Relaxed crystal structures

HfTaCN (P63mc), relaxed in r2SCAN:
{"group": "P6_3mc", "cell": {"a": 3.138, "c": 10.671}, "sites": [["Hf", "2a", 0, 0, 0], ["Ta", "2b", "1/3", "2/3", 0.7431], ["C", "2b", "1/3", "2/3", 0.1216], ["N", "2b", "1/3", "2/3", 0.3735]]}

HfTiW2C4 (P-3m1), relaxed in r2SCAN:
{"group": "P-3m1", "cell": {"a": 3.069, "c": 10.444}, "sites": [["Hf", "1a", 0, 0, 0], ["Ti", "1b", 0, 0, 0.5], ["W", "2d", "1/3", "2/3", 0.7442], ["C", "2d", "1/3", "2/3", 0.1333], ["C", "2d", "1/3", "2/3", 0.3795]]}

ScHfMo3C5 (P63mc), relaxed in r2SCAN:
{"group": "P6_3mc", "cell": {"a": 3.081, "c": 26.605}, "sites": [["Hf", "2b", "1/3", "2/3", 0], ["C", "2b", "1/3", "2/3", 0.5514], ["Mo", "2a", 0, 0, 0.0995], ["C", "2b", "1/3", "2/3", 0.6457], ["Sc", "2b", "1/3", "2/3", 0.199], ["C", "2a", 0, 0, 0.2534], ["Mo", "2b", "1/3", "2/3", 0.7994], ["C", "2a", 0, 0, 0.35], ["Mo", "2b", "1/3", "2/3", 0.3993], ["C", "2a", 0, 0, 0.4471]]}

HfMoC2 (P63/mmc), relaxed in r2SCAN:
{"group": "P6_3/mmc", "cell": {"a": 3.125, "c": 10.576}, "sites": [["Hf", "2a", 0, 0, 0], ["Mo", "2d", "1/3", "2/3", 0.75], ["C", "4f", "1/3", "2/3", 0.13]]}

HfTi2Mo3C6 (P63/mcm), relaxed in r2SCAN:
{"group": "P6_3/mcm", "cell": {"a": 5.287, "c": 10.378}, "sites": [["Hf", "2b", 0, 0, 0], ["Ti", "4d", "1/3", "2/3", 0], ["Mo", "6g", 0.3318, 0, 0.25], ["C", "12k", 0.6589, 0, 0.1259]]}

ScHfVMo3C6 (P-6c2), relaxed in r2SCAN:
{"group": "P-6c2", "cell": {"a": 5.303, "c": 10.41}, "sites": [["Hf", "2a", 0, 0, 0], ["Sc", "2c", "1/3", "2/3", 0], ["V", "2e", "2/3", "1/3", 0], ["Mo", "6k", 0.3295, -0.0057, 0.25], ["C", "12l", 0.6676, 0.0142, 0.1271]]}

Hf2TiMo3C6 (P63/mcm), relaxed in r2SCAN:
{"group": "P6_3/mcm", "cell": {"a": 5.351, "c": 10.484}, "sites": [["Ti", "2b", 0, 0, 0], ["Hf", "4d", "1/3", "2/3", 0], ["Mo", "6g", 0.3344, 0, 0.25], ["C", "12k", 0.6739, 0, 0.1281]]}

HfTi2Mo3C6 (P6322), relaxed in r2SCAN:
{"group": "P6_322", "cell": {"a": 5.287, "c": 10.377}, "sites": [["Hf", "2c", "1/3", "2/3", 0.25], ["Ti", "2b", 0, 0, 0.25], ["Ti", "2d", "1/3", "2/3", 0.75], ["Mo", "6g", 0.3342, 0, 0], ["C", "12i", 0.6746, 0.008, 0.1241]]}

HfTi2Mo3C6 (R3m), relaxed in r2SCAN:
{"group": "R3m", "cell": {"a": 3.045, "c": 47.134}, "sites": [["Hf", "3a", 0, 0, 0], ["Ti", "3a", 0, 0, 0.7229], ["Ti", "3a", 0, 0, 0.8891], ["Mo", "3a", 0, 0, 0.4428], ["Mo", "3a", 0, 0, 0.5019], ["Mo", "3a", 0, 0, 0.2767], ["C", "3a", 0, 0, 0.3628], ["C", "3a", 0, 0, 0.0829], ["C", "3a", 0, 0, 0.1392], ["C", "3a", 0, 0, 0.1957], ["C", "3a", 0, 0, 0.5825], ["C", "3a", 0, 0, 0.6369]]}
